Relaxed structures: Cmcm V2B3(010) on Im-3m W(110)

3 cells of V2B3(010) on 4 of W(110), with [100] along [001]; the film is strained by +4.6% and +0.3% in the plane and −0.8% along its normal. The learned potential PET-MAD placed the film on the substrate, for up to three pairs of terminations. DFT then relaxed up to 6 Å on each side of the interface, with the rest of the substrate held and the rest of the film rigid, and the same atoms of each slab alone.

The interface (36 B, 24 V and 24 W atoms), relaxed in r2SCAN+rVV10:
84
Lattice="1.8238 2.5792 0 -7.295 5.1584 0 0 0 43.2" pbc="T T F"
W -1.823 1.292 6.821
W 0.913 1.292 6.821
W -5.47 3.871 6.821
W -2.735 3.872 6.821
W 0.001 0.001 8.972
W -3.646 2.58 8.972
W -0.911 2.58 8.972
W -4.558 5.16 8.972
W -1.824 1.29 11.2
W 0.912 1.29 11.2
W -5.471 3.869 11.2
W -2.736 3.869 11.2
W -3.647 2.596 13.434
W -0.911 2.581 13.423
W -7.28 5.165 13.434
W -4.556 5.163 13.445
W -1.817 1.3 15.617
W -5.469 3.873 15.716
W -2.736 3.901 15.667
W -6.354 6.459 15.666
W -0.896 2.603 17.823
W 0.006 0.109 17.852
W -3.548 2.623 17.853
W -4.644 5.042 18.091
V -0.249 3.524 20.048
V -2.779 5.155 20.084
V -5.162 6.84 20.083
B 0.01 1.296 20.663
B -2.435 3.026 20.663
B -4.887 4.702 20.659
B -1.19 2.193 21.57
B -3.656 3.861 21.6
B -6.09 5.582 21.6
V 0.918 2.591 22.495
V -1.516 4.313 22.495
V -3.961 6.011 22.497
B -1.211 2.162 23.309
B -3.648 3.873 23.322
B -6.081 5.594 23.322
B 0.001 1.302 24.173
B -2.426 3.019 24.173
B -4.865 4.733 24.178
V -0.301 3.449 25.024
V -2.733 5.169 25.024
V -5.164 6.888 25.024
B 0.002 1.3 25.888
B -2.429 3.02 25.888
B -4.861 4.739 25.888
B -1.213 2.16 26.829
B -3.645 3.88 26.829
B -6.076 5.599 26.829
V 0.915 2.59 27.456
V -1.517 4.31 27.456
V -3.949 6.029 27.456
V -1.214 2.16 29.118
V -3.645 3.879 29.118
V -6.077 5.599 29.118
B 0.914 2.589 29.746
B -1.517 4.308 29.746
B -3.949 6.028 29.746
B -0.301 3.45 30.687
B -2.732 5.169 30.687
B -5.164 6.889 30.687
V 0.003 1.3 31.551
V -2.429 3.019 31.551
V -4.86 4.739 31.551
B -0.302 3.45 32.404
B -2.733 5.169 32.404
B -5.165 6.888 32.404
B 0.914 2.589 33.253
B -1.518 4.309 33.253
B -3.949 6.028 33.253
V -1.214 2.16 34.079
V -3.645 3.879 34.079
V -6.077 5.599 34.079
B 0.915 2.59 34.976
B -1.516 4.309 34.976
B -3.948 6.028 34.976
B -0.301 3.446 35.941
B -2.732 5.165 35.941
B -5.164 6.885 35.941
V 0.003 1.299 36.411
V -2.428 3.018 36.411
V -4.86 4.738 36.411

The strained slab of Cmcm V2B3(010) alone (36 B and 24 V atoms), relaxed in r2SCAN+rVV10:
60
Lattice="1.8238 2.5792 0 -7.295 5.1584 0 0 0 30.24" pbc="T T F"
V -0.264 3.502 6.957
V -2.696 5.221 6.957
V -5.127 6.94 6.957
B 0.04 1.352 7.473
B -2.391 3.072 7.473
B -4.823 4.791 7.473
B -1.176 2.212 8.407
B -3.607 3.931 8.407
B -6.039 5.651 8.407
V 0.952 2.642 9.325
V -1.48 4.361 9.325
V -3.911 6.081 9.325
B -1.176 2.212 10.152
B -3.607 3.931 10.152
B -6.039 5.651 10.152
B 0.04 1.352 11.004
B -2.392 3.072 11.004
B -4.823 4.791 11.004
V -0.264 3.501 11.854
V -2.695 5.221 11.854
V -5.127 6.94 11.854
B 0.039 1.352 12.718
B -2.392 3.072 12.718
B -4.824 4.791 12.718
B -1.176 2.213 13.659
B -3.607 3.932 13.659
B -6.039 5.652 13.659
V 0.952 2.642 14.286
V -1.48 4.362 14.286
V -3.911 6.081 14.286
V -1.177 2.212 15.949
V -3.608 3.931 15.949
V -6.04 5.651 15.949
B 0.952 2.641 16.577
B -1.48 4.36 16.577
B -3.912 6.08 16.577
B -0.263 3.502 17.517
B -2.695 5.221 17.517
B -5.127 6.941 17.517
V 0.04 1.352 18.381
V -2.391 3.071 18.381
V -4.823 4.791 18.381
B -0.265 3.502 19.235
B -2.696 5.221 19.235
B -5.128 6.941 19.235
B 0.951 2.641 20.084
B -1.48 4.361 20.084
B -3.912 6.08 20.084
V -1.176 2.212 20.91
V -3.608 3.931 20.91
V -6.04 5.651 20.91
B 0.953 2.642 21.806
B -1.479 4.361 21.806
B -3.911 6.08 21.806
B -0.263 3.498 22.771
B -2.695 5.218 22.771
B -5.127 6.937 22.771
V 0.041 1.351 23.241
V -2.391 3.07 23.241
V -4.823 4.79 23.241
